Relaxed structures from a DFT study of randomly placed Si vacancies in TaSi2 (P6222); 5.8 per 100 lattice sites, or 9% of the Si sites

They can include metastable forms, forms that only their symmetry keeps from distorting, and reference structures, such as a clean host or a free molecule. Many lattices were held, and may come from another functional. Learned potentials proposed many of the starting structures, and made any amorphous part.

A periodic cell (115 Si and 63 Ta atoms), relaxed in PBEsol with the lattice free:
178
Lattice="-11.8485 4.0965 -0.0346 2.3428 4.128 -13.1076 -7.1354 -12.3106 -6.5502" pbc="T T T"
Si -15.344 -3.522 -18.693
Ta -10.724 -6.163 -18.574
Ta -5.902 -6.206 -18.564
Si -11.966 -5.378 -16.451
Ta -11.892 0.017 -16.45
Ta -7.169 -8.206 -16.366
Si -9.5 -6.808 -16.401
Si -7.07 -5.466 -16.369
Ta -14.279 -4.059 -16.401
Ta -9.506 -4.063 -16.389
Ta -4.784 -4.021 -16.403
Si -11.912 -2.824 -16.441
Si -7.185 -2.809 -16.433
Si -2.415 -2.773 -16.395
Si -14.306 -1.305 -16.427
Si -4.79 -1.243 -16.398
Ta -7.161 -0.025 -16.375
Si -9.553 -1.222 -16.343
Ta -8.347 2.093 -14.265
Si -10.761 3.332 -14.254
Si -8.279 4.745 -14.282
Si -8.359 -8.84 -14.182
Si -10.64 -7.538 -14.224
Si -5.804 -7.541 -14.225
Ta -13.021 -6.188 -14.207
Ta -8.319 -6.144 -14.183
Si -5.979 -4.785 -14.236
Si -10.772 -4.732 -14.238
Si -13.119 -3.509 -14.206
Si -8.298 -3.413 -14.197
Si -3.532 -3.447 -14.206
Ta -10.73 -2.08 -14.242
Ta -15.396 -2.029 -14.23
Ta -5.99 -2.022 -14.228
Ta -1.269 -2.012 -14.208
Si -13.023 -0.635 -14.24
Si -8.469 -0.618 -14.186
Si -3.659 -0.63 -14.213
Si -6.02 0.739 -14.196
Si -1.132 0.678 -14.22
Ta -3.59 2.067 -14.189
Si -6.052 3.456 -14.241
Ta -10.672 6.149 -14.181
Si -5.899 -8.821 -12.068
Si -15.494 -3.487 -12.117
Ta -13.108 -2.068 -12.06
Si -6.004 -0.568 -12.062
Si -12.962 0.615 -12.108
Ta -10.644 2.013 -12.061
Si -10.719 4.689 -12.074
Ta -8.363 6.081 -12.064
Si -10.656 -8.847 -12.024
Si -13.127 -7.54 -12.014
Si -8.387 -7.524 -11.997
Ta -15.469 -6.157 -12.027
Ta -10.721 -6.142 -12.034
Ta -5.983 -6.121 -12.013
Si -13.061 -4.774 -12.035
Si -3.567 -4.752 -12.03
Si -8.305 -4.715 -12.017
Si -6.057 -3.39 -12.012
Si -10.732 -3.327 -12.004
Ta -8.357 -2.023 -12.016
Ta -3.58 -2.036 -12.032
Si -1.138 -0.659 -12.019
Si -3.622 0.659 -12.015
Ta -5.869 2.109 -12.015
Ta -1.178 2.068 -12.021
Si -8.234 3.331 -12.032
Si -3.494 3.482 -12.015
Si -5.992 4.853 -12.033
Si -1.231 4.896 -11.996
Si 1.263 3.46 -11.939
Si -4.764 -6.879 -9.865
Si -16.633 -5.4 -9.873
Ta -14.268 -4.07 -9.864
Si -2.366 -2.811 -9.881
Si -11.826 -2.721 -9.858
Si -14.255 -1.302 -9.877
Si -4.8 -1.304 -9.86
Ta -11.878 -0.006 -9.86
Si -9.506 1.274 -9.855
Si -7.147 2.743 -9.867
Si -11.844 2.768 -9.891
Ta -9.487 4.087 -9.878
Si -7.121 5.534 -9.86
Si -7.155 -11.048 -9.831
Si -9.511 -9.5 -9.824
Ta -11.89 -8.193 -9.842
Ta -7.158 -8.19 -9.819
Si -14.28 -6.872 -9.833
Si -9.563 -6.833 -9.789
Si -11.872 -5.384 -9.812
Si -7.155 -5.369 -9.833
Ta -9.54 -4.09 -9.839
Ta -4.785 -4.071 -9.841
Si -7.261 -2.732 -9.786
Ta -7.139 -0.021 -9.829
Ta -2.381 -0.006 -9.836
Si -4.769 1.299 -9.829
Si 0.006 1.325 -9.849
Si -2.366 2.816 -9.828
Ta -4.76 4.11 -9.848
Si -9.444 6.911 -9.829
Ta -5.95 -10.253 -7.666
Ta -13.093 -6.177 -7.664
Ta -3.579 -6.151 -7.658
Si -15.47 -4.766 -7.686
Si -12.916 -3.49 -7.702
Si -3.53 -3.439 -7.66
Ta -10.693 -2.001 -7.676
Si -13.106 -0.657 -7.699
Si -8.386 -0.685 -7.674
Si -3.629 -0.664 -7.661
Si -10.628 0.624 -7.687
Si -5.93 0.653 -7.66
Ta -13.054 2.043 -7.714
Ta -8.322 2.059 -7.653
Ta -3.566 2.052 -7.656
Si -10.726 3.449 -7.691
Si -6.011 3.454 -7.668
Si -8.264 4.887 -7.707
Ta -10.662 -10.251 -7.648
Si -13.076 -8.871 -7.606
Si -8.404 -8.871 -7.586
Si -15.384 -7.607 -7.607
Si -5.894 -7.553 -7.642
Si -10.664 -7.479 -7.634
Ta -8.273 -6.178 -7.649
Si -6.006 -4.747 -7.647
Si -8.423 -3.458 -7.625
Ta -5.964 -2.048 -7.644
Si -1.143 0.639 -7.633
Ta 1.144 2.034 -7.65
Si -13.017 -7.591 -5.476
Si -8.408 -7.574 -5.463
Ta -5.959 -6.155 -5.465
Ta -15.397 -6.108 -5.486
Si -12.972 -4.756 -5.523
Si -8.314 -4.772 -5.486
Si -3.517 -4.744 -5.457
Si -15.464 -3.449 -5.506
Si -10.684 -3.439 -5.512
Ta -3.575 -2.057 -5.466
Ta -13.06 -2.041 -5.528
Ta -8.297 -2.028 -5.461
Si -5.886 -0.649 -5.46
Si -13.044 0.68 -5.494
Si -3.605 0.656 -5.473
Ta -5.939 2.045 -5.476
Ta -10.662 2.066 -5.516
Ta -1.2 2.063 -5.464
Si -8.246 3.478 -5.508
Si -10.755 4.731 -5.465
Si -5.919 -8.915 -5.444
Ta -10.719 -6.118 -5.436
Si -6.03 -3.437 -5.435
Si -10.609 -0.692 -5.438
Si -1.12 -0.697 -5.404
Si -8.395 0.63 -5.432
Si -11.751 -2.727 -3.405
Ta -4.752 -4.085 -3.272
Si -2.264 -2.712 -3.289
Si -14.221 -1.355 -3.302
Si -4.746 -1.319 -3.266
Ta -11.882 -0.043 -3.295
Ta -7.098 0.044 -3.274
Ta -2.414 0.028 -3.274
Si -4.746 1.319 -3.268
Si -9.587 1.414 -3.278
Si -7.129 2.802 -3.301
Ta -9.453 4.136 -3.322
Si -7.248 -2.697 -3.229
Si -3.589 -0.634 -1.062
Si -5.869 0.642 -1.091
Si -1.094 0.598 -1.125
Ta -8.257 2.028 -1.128
Si -10.658 3.383 -1.139

A periodic cell (115 Si and 63 Ta atoms), relaxed in PBEsol with the lattice free:
178
Lattice="-2.3822 4.0889 13.0862 11.8635 -4.1227 6.5451 7.1146 12.3214 -0.0234" pbc="T T T"
Si 1.168 0.825 1.11
Si 3.453 4.732 1.086
Ta 5.927 6.173 1.101
Ta 8.294 10.271 1.074
Si 5.871 9.02 1.16
Ta 2.353 -0.044 3.247
Si -0.019 1.285 3.231
Si 2.307 2.79 3.193
Ta 9.448 4.124 3.248
Si 2.358 5.377 3.226
Si 9.498 6.886 3.241
Ta 7.177 8.161 3.22
Si 6.961 10.902 3.226
Si 4.765 -1.316 3.298
Si 4.725 1.293 3.267
Si 7.143 2.712 3.261
Ta 4.743 4.099 3.258
Si 7.125 5.398 3.251
Si 4.756 6.945 3.292
Ta 11.854 8.194 3.273
Si 9.476 9.515 3.267
Si 10.676 -0.786 5.428
Si 3.593 0.629 5.45
Ta 1.173 2.036 5.446
Ta 5.88 2.065 5.443
Ta 10.67 2.053 5.433
Si 3.475 3.419 5.415
Si 8.251 3.356 5.443
Si 12.956 3.387 5.366
Si 1.212 4.745 5.44
Si 5.995 4.747 5.424
Si 10.743 4.713 5.406
Ta 8.311 6.132 5.419
Si 5.935 7.566 5.42
Si 8.221 11.616 5.369
Ta 8.277 -2.055 5.455
Si 5.98 -0.611 5.485
Ta 3.543 6.13 5.453
Ta 13.075 6.156 5.455
Si 10.593 7.551 5.48
Si 15.506 7.573 5.477
Si 8.312 8.816 5.491
Si 3.648 8.872 5.455
Si 13.114 8.854 5.453
Ta 5.931 10.219 5.482
Ta 10.687 10.257 5.456
Si 5.987 12.932 5.476
Si 10.683 0.58 7.546
Ta 10.646 -2.074 7.637
Si 8.347 -0.612 7.595
Si 5.93 0.675 7.627
Ta 3.556 2.042 7.634
Ta 8.327 2.049 7.648
Ta 13.034 2.048 7.627
Si 1.219 3.429 7.636
Si 10.717 3.426 7.61
Si 6.003 3.479 7.613
Si 12.993 4.702 7.6
Si 3.513 4.754 7.628
Ta 5.907 6.145 7.587
Ta 10.711 6.119 7.613
Ta 15.378 6.119 7.611
Ta 1.19 6.152 7.622
Si 13.117 7.547 7.644
Si 3.593 7.593 7.625
Si 10.561 8.816 7.635
Si 15.475 8.838 7.605
Ta 13.036 10.249 7.621
Ta 3.524 10.259 7.639
Ta 8.29 10.303 7.578
Si 10.712 11.646 7.625
Si 8.229 12.942 7.597
Ta 5.918 14.367 7.639
Si 15.505 3.459 7.679
Si 8.256 4.881 7.657
Si 5.927 11.523 7.679
Si 9.418 6.909 9.708
Si 9.454 -1.325 9.783
Ta 7.104 -0.008 9.828
Ta 11.843 -0.029 9.797
Si 4.713 1.275 9.828
Si 9.498 1.275 9.793
Si 2.385 2.797 9.833
Si 7.092 2.801 9.834
Si 11.86 2.785 9.811
Ta -0.017 4.098 9.832
Ta 4.74 4.098 9.777
Ta 9.483 4.071 9.799
Ta 14.211 4.074 9.824
Si 2.359 5.408 9.8
Si 7.093 5.422 9.81
Si 11.863 5.415 9.809
Si 4.763 6.849 9.797
Si 14.339 6.806 9.838
Ta 2.328 8.216 9.818
Ta 7.151 8.207 9.761
Ta 11.867 8.199 9.808
Ta 16.61 8.246 9.826
Si 9.462 9.546 9.782
Si 14.242 9.474 9.785
Si 7.067 10.941 9.773
Si 11.851 10.992 9.799
Ta 9.463 12.304 9.775
Ta 4.729 12.393 9.824
Si 7.131 13.573 9.834
Si 5.892 7.469 11.891
Si 10.572 7.513 11.946
Ta 5.898 10.187 11.914
Si 10.631 -0.697 11.984
Si 8.349 0.645 11.996
Ta 5.907 1.995 11.995
Ta 10.662 2.025 11.987
Si -1.256 3.437 12.02
Si 13.002 3.436 12.003
Si 3.618 3.482 12.009
Si 8.152 3.49 11.995
Si 1.243 4.729 11.997
Si 10.68 4.752 11.985
Ta 13.039 6.138 12.01
Ta 3.494 6.192 11.962
Ta 8.291 6.193 11.954
Si 15.422 7.491 11.984
Si 1.078 7.564 12.029
Si 13.099 8.836 11.991
Si 3.635 8.891 11.954
Si 8.328 8.932 11.953
Ta 10.714 10.202 11.984
Ta 15.431 10.227 11.974
Si 3.552 11.675 12.025
Si 12.971 11.656 11.985
Si 6.064 12.92 11.979
Si 10.594 12.911 12
Ta 8.311 14.394 11.972
Si 5.97 3.483 14.115
Si 8.242 4.804 14.15
Ta 5.922 6.155 14.123
Si 3.592 7.572 14.142
Si 5.871 8.833 14.109
Si 5.987 11.631 14.073
Si 10.66 11.624 14.148
Si 8.233 12.925 14.114
Si 8.34 -0.678 14.184
Si 5.888 0.657 14.202
Si 10.604 0.653 14.207
Ta 3.563 2.043 14.192
Ta 8.309 2.044 14.181
Si 1.232 3.419 14.18
Si 10.721 3.431 14.156
Si 3.559 4.776 14.158
Si 12.947 4.751 14.204
Ta 1.21 6.118 14.166
Ta 10.664 6.141 14.155
Si 8.353 7.549 14.178
Si 13.133 7.518 14.198
Si 10.597 8.806 14.201
Si 15.365 8.848 14.17
Ta 13.022 10.248 14.169
Ta 8.292 10.251 14.163
Si 11.844 2.801 16.347
Ta 9.47 4.047 16.321
Si 7.18 5.479 16.287
Si 9.49 9.441 16.347
Ta 14.232 12.299 16.339
Si 11.847 13.591 16.347
Si 9.44 1.293 16.428
Si 7.086 2.789 16.379
Ta 4.754 4.064 16.358
Si 11.727 5.491 16.41
Si 14.334 6.805 16.416
Ta 11.899 8.202 16.35
Si 14.22 9.5 16.362
Si 11.863 10.998 16.362
Si 16.589 11.042 16.382
Ta 10.686 2.06 18.537
Si 10.648 4.74 18.532
Si 13.091 8.835 18.544
Ta 15.445 10.203 18.521
Ta 13.045 6.138 18.56

A periodic cell (115 Si and 63 Ta atoms), relaxed in PBEsol with the lattice free:
178
Lattice="-4.7288 -0.0109 13.0841 11.8809 -4.1015 6.5669 7.1355 12.3325 0.0049" pbc="T T T"
Si 3.479 4.779 1.029
Si 1.143 0.767 1.111
Ta 5.915 6.15 1.106
Si 5.856 8.889 1.117
Ta 8.311 10.284 1.097
Si 4.817 1.39 3.247
Si 2.37 2.817 3.247
Ta 4.708 4.112 3.249
Si 2.385 5.353 3.227
Ta 2.357 0.022 3.274
Ta 7.163 0.056 3.293
Si 0.016 1.362 3.259
Si 4.817 6.881 3.318
Si 9.399 6.853 3.267
Ta 7.121 8.314 3.288
Si 4.604 9.616 3.328
Si 9.589 9.594 3.262
Si 7.133 11.034 3.265
Si 5.909 -0.767 5.375
Si 3.67 0.624 5.393
Ta 5.936 2.067 5.441
Si 13.061 3.347 5.436
Si 3.505 3.463 5.443
Si 8.268 3.461 5.435
Si 5.995 4.74 5.394
Ta 13.079 6.141 5.441
Si 5.912 7.544 5.429
Si 15.366 7.606 5.44
Si 13.112 8.939 5.391
Ta 8.341 -2.055 5.509
Si 1.142 -0.659 5.453
Si 10.75 -0.636 5.498
Si -1.141 0.665 5.463
Si 8.343 0.677 5.476
Ta 1.214 2.041 5.463
Ta 10.682 2.067 5.479
Si 1.237 4.78 5.458
Si 10.762 4.757 5.483
Ta 3.54 6.139 5.457
Ta 8.309 6.153 5.479
Si 10.63 7.541 5.459
Si 8.392 8.87 5.457
Ta 5.989 10.295 5.453
Ta 10.703 10.275 5.47
Si 3.623 -0.666 7.642
Si 5.925 0.634 7.591
Si 10.805 0.616 7.627
Si 1.158 0.654 7.645
Ta 3.587 2.04 7.617
Si 1.242 3.458 7.629
Si 6 3.46 7.62
Si 15.534 3.463 7.625
Si 8.287 4.746 7.629
Ta 5.964 6.146 7.613
Ta 1.192 6.16 7.633
Ta 15.428 6.184 7.633
Si 3.608 7.599 7.58
Si 13.108 7.555 7.65
Si 5.875 8.859 7.591
Si 10.671 8.871 7.625
Ta 3.581 10.265 7.62
Ta 8.331 10.265 7.646
Si 6.004 11.678 7.638
Ta 5.935 -2.059 7.671
Ta 10.628 -2.09 7.652
Si 8.374 -0.642 7.65
Ta -1.17 2.054 7.668
Ta 8.353 2.064 7.652
Ta 13.099 2.095 7.671
Si 10.766 3.455 7.661
Si 3.517 4.777 7.662
Si 13.068 4.775 7.656
Ta 10.691 6.159 7.651
Si 8.385 7.537 7.665
Si 17.866 7.561 7.659
Si 15.361 8.857 7.704
Si 4.773 -1.307 9.836
Si 9.508 -1.298 9.848
Ta -2.367 0.019 9.815
Ta 2.392 -0.008 9.832
Ta 7.139 0.001 9.83
Si 0.014 1.309 9.836
Si 4.771 1.315 9.819
Si 9.549 1.302 9.808
Si 2.393 2.809 9.82
Si 7.144 2.799 9.829
Si 11.907 2.819 9.844
Ta 14.28 4.013 9.799
Ta 0.043 4.055 9.846
Ta 4.766 4.1 9.83
Ta 9.523 4.108 9.831
Si 7.153 5.432 9.815
Si 12.002 5.523 9.824
Si 4.743 6.894 9.788
Ta 2.424 8.219 9.834
Ta 7.132 8.233 9.82
Ta 11.858 8.242 9.817
Ta 16.676 8.269 9.842
Si 4.753 9.52 9.815
Si 7.151 11.011 9.824
Si 7.119 -2.86 9.871
Ta 11.897 0.012 9.855
Si 2.294 5.49 9.853
Si 9.568 6.902 9.889
Si 9.541 9.495 9.862
Ta 3.598 -2.033 12.012
Ta 8.328 -2.045 12.027
Si 1.162 -0.675 12.029
Si 5.915 -0.657 12.021
Si -1.119 0.603 12.022
Si 3.625 0.641 12.042
Si 8.393 0.67 12.009
Ta 1.189 2.054 12.007
Ta 5.953 2.058 12.021
Ta 10.719 2.061 12.001
Si -1.245 3.447 11.988
Si 3.533 3.459 12.033
Si 8.316 3.452 12.023
Si 13.115 3.497 12.028
Si 1.255 4.763 12.021
Si 6.019 4.767 12.01
Si 10.772 4.862 11.993
Ta 3.594 6.149 12.013
Ta 8.315 6.15 12.008
Ta 13.095 6.168 12.046
Si 15.418 7.437 11.953
Si 1.135 7.521 11.979
Si 5.919 7.564 12.01
Si 8.438 8.849 12.026
Si 13.045 8.827 12.007
Si 3.634 8.858 12.021
Ta 5.979 10.256 11.995
Si 3.543 11.693 12.015
Si 10.675 -0.622 12.06
Si 8.281 -3.488 14.159
Ta 5.989 -2.036 14.201
Si -1.074 -0.7 14.24
Si 3.613 -0.711 14.232
Si 8.414 -0.61 14.23
Si 1.152 0.658 14.237
Si 5.89 0.669 14.224
Ta -1.187 2.031 14.155
Ta 3.586 2.053 14.2
Ta 8.335 2.053 14.191
Si 10.744 3.413 14.246
Si 1.264 3.455 14.206
Si 6.036 3.455 14.209
Si 13.067 4.749 14.216
Si 8.299 4.771 14.18
Ta 5.981 6.187 14.192
Ta 10.718 6.165 14.203
Si 3.59 7.537 14.209
Si 8.458 7.597 14.198
Si 13.093 7.572 14.178
Si 5.94 8.907 14.204
Si 10.652 8.892 14.225
Ta 8.34 10.278 14.191
Si 10.662 0.757 14.307
Si 3.527 4.752 14.256
Si 7.142 -2.794 16.383
Si 4.723 -1.353 16.384
Si 9.492 -1.248 16.397
Ta 7.111 -0.024 16.369
Si 4.695 1.36 16.411
Si 7.226 2.699 16.404
Ta 4.82 4.082 16.386
Ta 9.497 4.197 16.369
Si 7.133 5.382 16.364
Si 11.904 5.405 16.371
Si 14.273 6.909 16.358
Si 9.533 6.979 16.369
Ta 7.091 8.124 16.362
Ta 11.939 8.218 16.385
Ta 8.334 -2.072 18.543
Ta 10.763 2.085 18.516
Si 10.781 4.761 18.523
Si 6.016 -3.471 18.561
Ta 13.101 6.157 18.557
